Relaxed structures from a DFT study of CH3NC(CH3)O adsorbed on Ni(111)

They can include metastable forms and reference structures, such as a clean host or a free molecule. Learned potentials proposed many of the starting structures, and made any amorphous part.

A slab (C3H6NNi64O, net moment 39.9 μB), relaxed in rev-vdW-DF2 with the first 32 atoms held:
75
Lattice="9.8909 0 0 -4.9455 8.5658 0 0 0 22.5" pbc="T T F"
Ni 0 0 6
Ni 2.473 0 6
Ni 4.946 0 6
Ni 7.418 0 6
Ni -1.236 2.141 6
Ni 1.236 2.141 6
Ni 3.709 2.141 6
Ni 6.182 2.141 6
Ni -2.473 4.283 6
Ni 0 4.283 6
Ni 2.473 4.283 6
Ni 4.946 4.283 6
Ni -3.709 6.424 6
Ni -1.236 6.424 6
Ni 1.236 6.424 6
Ni 3.709 6.424 6
Ni 0 1.428 8.019
Ni 2.473 1.428 8.019
Ni 4.946 1.428 8.019
Ni 7.418 1.428 8.019
Ni -1.236 3.569 8.019
Ni 1.236 3.569 8.019
Ni 3.709 3.569 8.019
Ni 6.182 3.569 8.019
Ni -2.473 5.71 8.019
Ni 0 5.71 8.019
Ni 2.473 5.71 8.019
Ni 4.946 5.71 8.019
Ni -3.709 7.852 8.019
Ni -1.236 7.852 8.019
Ni 1.236 7.852 8.019
Ni 3.709 7.852 8.019
Ni 1.248 0.715 10.018
Ni 3.718 0.715 10.032
Ni 6.184 0.707 10.027
Ni 8.656 0.703 10.02
Ni 0.003 2.845 10.013
Ni 4.944 2.854 10.027
Ni 7.418 2.85 10.026
Ni -1.241 4.998 10.012
Ni 1.244 4.997 10.045
Ni 6.177 4.997 10.02
Ni -2.464 7.142 10.018
Ni 4.942 7.132 10.031
Ni 2.479 2.885 10.07
Ni 3.702 5.001 10.061
Ni 0.031 7.123 10.068
Ni 2.477 7.123 10.06
Ni 0.021 0.026 12.002
Ni 2.481 0.003 12.024
Ni 7.406 0.016 12.009
Ni 1.236 2.126 12.015
Ni 3.71 2.141 12.036
Ni 6.176 2.134 12.03
Ni 8.641 2.125 12.017
Ni -0.064 4.244 11.965
Ni 4.958 4.259 12.012
Ni 7.4 4.272 12.016
Ni -3.671 6.424 12.002
Ni -1.25 6.427 12.014
Ni 0.001 8.563 12.035
Ni 3.775 6.456 12.078
Ni 2.438 4.282 12.166
Ni 1.214 6.39 12.156
N 1.785 5.321 13.853
H -0.041 4.235 14.005
O 3.759 6.472 13.996
C 2.769 5.921 14.566
C 0.713 4.709 14.663
H 1.106 3.912 15.315
H 0.179 5.462 15.265
C 2.742 5.974 16.068
H 1.841 6.496 16.424
H 3.632 6.507 16.417
H 2.726 4.963 16.501

A slab (C3H6NNi64O, net moment 39.9 μB), relaxed in rev-vdW-DF2 with the first 32 atoms held:
75
Lattice="9.8909 0 0 -4.9455 8.5658 0 0 0 22.5" pbc="T T F"
Ni 0 0 6
Ni 2.473 0 6
Ni 4.946 0 6
Ni 7.418 0 6
Ni -1.236 2.141 6
Ni 1.236 2.141 6
Ni 3.709 2.141 6
Ni 6.182 2.141 6
Ni -2.473 4.283 6
Ni 0 4.283 6
Ni 2.473 4.283 6
Ni 4.946 4.283 6
Ni -3.709 6.424 6
Ni -1.236 6.424 6
Ni 1.236 6.424 6
Ni 3.709 6.424 6
Ni 0 1.428 8.019
Ni 2.473 1.428 8.019
Ni 4.946 1.428 8.019
Ni 7.418 1.428 8.019
Ni -1.236 3.569 8.019
Ni 1.236 3.569 8.019
Ni 3.709 3.569 8.019
Ni 6.182 3.569 8.019
Ni -2.473 5.71 8.019
Ni 0 5.71 8.019
Ni 2.473 5.71 8.019
Ni 4.946 5.71 8.019
Ni -3.709 7.852 8.019
Ni -1.236 7.852 8.019
Ni 1.236 7.852 8.019
Ni 3.709 7.852 8.019
Ni 6.186 0.71 10.029
Ni 0.015 2.849 10.048
Ni 2.465 2.848 10.047
Ni 4.943 2.845 10.024
Ni 7.428 2.844 10.024
Ni -1.237 4.993 10.02
Ni 1.24 4.997 10.021
Ni 3.718 4.993 10.02
Ni 6.186 4.991 10.02
Ni -2.472 7.143 10.03
Ni 0.003 7.138 10.027
Ni 2.479 7.138 10.026
Ni 4.954 7.143 10.031
Ni 1.241 0.725 10.059
Ni 3.694 0.7 10.058
Ni 8.678 0.7 10.059
Ni 6.185 2.139 12.028
Ni 3.734 2.15 12.018
Ni 8.636 2.152 12.018
Ni -0.012 4.319 12.003
Ni 2.492 4.317 12.003
Ni 4.948 4.271 12.024
Ni 7.422 4.27 12.023
Ni -1.223 6.418 12.015
Ni 1.241 6.435 12.026
Ni 3.705 6.419 12.015
Ni 6.187 6.356 11.994
Ni 0.011 8.563 12.029
Ni 2.47 8.564 12.029
Ni -2.46 8.556 12.087
Ni 4.943 8.561 12.084
Ni 1.239 2.223 12.156
O -3.699 8.393 13.71
N 1.242 2.064 14.079
C 1.241 0.849 14.549
H 0.352 3.845 14.743
H 2.128 3.846 14.747
C 1.24 3.227 14.957
C 1.234 0.482 16.007
H 1.237 2.954 16.022
H -3.724 7.957 16.096
H 0.35 0.894 16.515
H 2.128 0.873 16.515

A slab (C3H6NNi64O, net moment 39.9 μB), relaxed in rev-vdW-DF2 with the first 32 atoms held:
75
Lattice="9.8909 0 0 -4.9455 8.5658 0 0 0 22.5" pbc="T T F"
Ni 0 0 6
Ni 2.473 0 6
Ni 4.946 0 6
Ni 7.418 0 6
Ni -1.236 2.141 6
Ni 1.236 2.141 6
Ni 3.709 2.141 6
Ni 6.182 2.141 6
Ni -2.473 4.283 6
Ni 0 4.283 6
Ni 2.473 4.283 6
Ni 4.946 4.283 6
Ni -3.709 6.424 6
Ni -1.236 6.424 6
Ni 1.236 6.424 6
Ni 3.709 6.424 6
Ni 0 1.428 8.019
Ni 2.473 1.428 8.019
Ni 4.946 1.428 8.019
Ni 7.418 1.428 8.019
Ni -1.236 3.569 8.019
Ni 1.236 3.569 8.019
Ni 3.709 3.569 8.019
Ni 6.182 3.569 8.019
Ni -2.473 5.71 8.019
Ni 0 5.71 8.019
Ni 2.473 5.71 8.019
Ni 4.946 5.71 8.019
Ni -3.709 7.852 8.019
Ni -1.236 7.852 8.019
Ni 1.236 7.852 8.019
Ni 3.709 7.852 8.019
Ni 1.241 0.709 10.025
Ni 3.716 0.71 10.02
Ni 6.184 0.715 10.024
Ni 8.658 0.708 10.027
Ni 0.004 2.853 10.028
Ni 2.478 2.854 10.022
Ni 7.421 2.855 10.022
Ni -1.237 4.994 10.026
Ni 1.243 4.996 10.026
Ni -2.482 7.124 10.05
Ni 0.001 7.136 10.024
Ni 2.483 7.132 10.026
Ni 4.961 7.128 10.048
Ni 4.953 2.874 10.053
Ni 3.73 4.985 10.054
Ni 6.177 4.997 10.069
Ni -0.006 0.018 12.016
Ni 2.486 0.015 12.011
Ni 7.417 0 12.026
Ni -1.228 2.137 12.026
Ni 1.237 2.141 12.023
Ni 3.704 2.123 12.003
Ni 6.198 2.122 12.014
Ni -2.441 4.26 12.009
Ni 0.008 4.278 12.026
Ni 2.455 4.279 12.012
Ni -1.21 6.422 12.016
Ni 1.236 6.425 12.026
Ni 3.683 6.435 12.009
Ni 0.006 8.562 12.022
Ni -3.697 6.44 12.127
Ni 4.938 4.263 12.19
O 6.169 6.373 14.032
N 5.011 4.396 14.104
H 3.868 2.646 14.321
C 5.616 5.415 14.691
C 4.421 3.357 14.953
H 5.196 2.788 15.495
H 3.707 3.779 15.679
C 5.7 5.528 16.192
H -3.61 6.419 16.451
H 6.18 4.638 16.627
H 4.696 5.608 16.634

A slab (C3H6NNi64O, net moment 39.8 μB), relaxed in rev-vdW-DF2 with the first 32 atoms held:
75
Lattice="9.8909 0 0 -4.9455 8.5658 0 0 0 22.5" pbc="T T F"
Ni 0 0 6
Ni 2.473 0 6
Ni 4.946 0 6
Ni 7.418 0 6
Ni -1.236 2.141 6
Ni 1.236 2.141 6
Ni 3.709 2.141 6
Ni 6.182 2.141 6
Ni -2.473 4.283 6
Ni 0 4.283 6
Ni 2.473 4.283 6
Ni 4.946 4.283 6
Ni -3.709 6.424 6
Ni -1.236 6.424 6
Ni 1.236 6.424 6
Ni 3.709 6.424 6
Ni 0 1.428 8.019
Ni 2.473 1.428 8.019
Ni 4.946 1.428 8.019
Ni 7.418 1.428 8.019
Ni -1.236 3.569 8.019
Ni 1.236 3.569 8.019
Ni 3.709 3.569 8.019
Ni 6.182 3.569 8.019
Ni -2.473 5.71 8.019
Ni 0 5.71 8.019
Ni 2.473 5.71 8.019
Ni 4.946 5.71 8.019
Ni -3.709 7.852 8.019
Ni -1.236 7.852 8.019
Ni 1.236 7.852 8.019
Ni 3.709 7.852 8.019
Ni 1.239 0.709 10.022
Ni 3.711 0.708 10.024
Ni 6.187 0.709 10.024
Ni 8.662 0.707 10.026
Ni 0.004 2.852 10.028
Ni 2.48 2.853 10.027
Ni 4.949 2.86 10.026
Ni 7.419 2.854 10.026
Ni -1.234 4.994 10.022
Ni 1.242 4.996 10.025
Ni 3.714 5.009 10.046
Ni 0.004 7.139 10.02
Ni 6.186 5.013 10.052
Ni -2.489 7.127 10.053
Ni 2.493 7.13 10.051
Ni 4.952 7.126 10.07
Ni 0.006 0.029 12.011
Ni 2.483 0.016 12.012
Ni 4.947 0.002 12.022
Ni 7.409 0.018 12.016
Ni -1.233 2.144 12.026
Ni 1.239 2.144 12.026
Ni 3.712 2.135 12.027
Ni 6.184 2.135 12.026
Ni 4.953 4.25 12.007
Ni -2.457 4.264 12.013
Ni 0.003 4.276 12.024
Ni 2.462 4.263 12.015
Ni -1.213 6.422 12.003
Ni 1.218 6.423 12.01
Ni 3.691 6.424 12.128
Ni -3.683 6.419 12.19
O 3.769 6.377 14.031
N 6.06 6.406 14.103
H -1.75 6.58 14.325
C 4.875 6.367 14.69
C -2.635 6.377 14.947
H -2.492 5.388 15.415
H -2.67 7.148 15.734
C 4.735 6.303 16.189
H 3.674 6.218 16.444
H 5.282 5.442 16.601
H 5.147 7.209 16.659

A slab (C3H6NNi64O, net moment 39.9 μB), relaxed in rev-vdW-DF2 with the first 32 atoms held:
75
Lattice="9.8909 0 0 -4.9455 8.5658 0 0 0 22.5" pbc="T T F"
Ni 0 0 6
Ni 2.473 0 6
Ni 4.946 0 6
Ni 7.418 0 6
Ni -1.236 2.141 6
Ni 1.236 2.141 6
Ni 3.709 2.141 6
Ni 6.182 2.141 6
Ni -2.473 4.283 6
Ni 0 4.283 6
Ni 2.473 4.283 6
Ni 4.946 4.283 6
Ni -3.709 6.424 6
Ni -1.236 6.424 6
Ni 1.236 6.424 6
Ni 3.709 6.424 6
Ni 0 1.428 8.019
Ni 2.473 1.428 8.019
Ni 4.946 1.428 8.019
Ni 7.418 1.428 8.019
Ni -1.236 3.569 8.019
Ni 1.236 3.569 8.019
Ni 3.709 3.569 8.019
Ni 6.182 3.569 8.019
Ni -2.473 5.71 8.019
Ni 0 5.71 8.019
Ni 2.473 5.71 8.019
Ni 4.946 5.71 8.019
Ni -3.709 7.852 8.019
Ni -1.236 7.852 8.019
Ni 1.236 7.852 8.019
Ni 3.709 7.852 8.019
Ni 1.241 0.72 10.031
Ni 3.707 0.718 10.02
Ni 6.186 0.717 10.026
Ni 8.666 0.718 10.02
Ni 4.946 2.857 10.027
Ni 7.426 2.857 10.027
Ni 1.24 4.99 10.045
Ni 6.187 4.989 10.032
Ni -2.471 7.128 10.018
Ni -0.003 7.141 10.012
Ni 2.484 7.141 10.013
Ni 4.951 7.128 10.018
Ni 0.016 2.859 10.061
Ni 2.466 2.859 10.06
Ni -1.207 4.977 10.069
Ni 3.688 4.977 10.069
Ni 4.947 0.021 12.016
Ni 7.427 0.02 12.017
Ni 3.738 2.142 12.011
Ni 8.636 2.144 12.011
Ni 6.186 2.15 12.03
Ni -2.468 4.284 12.036
Ni 4.948 4.283 12.035
Ni -1.244 6.435 12.014
Ni 3.724 6.434 12.015
Ni 6.185 6.416 12.024
Ni 1.239 6.499 11.965
Ni -2.453 8.533 12.002
Ni 4.934 8.535 12.002
Ni 1.243 2.069 12.078
Ni 0.022 4.318 12.162
Ni 2.46 4.316 12.161
N 1.235 4.36 13.853
O 1.252 2.075 13.996
H 1.212 6.484 14.005
C 1.253 3.208 14.567
C 1.234 5.594 14.663
H 0.34 5.656 15.304
H 2.146 5.676 15.276
C 1.278 3.204 16.07
H 1.291 2.167 16.418
H 2.167 3.73 16.448
H 0.396 3.718 16.479
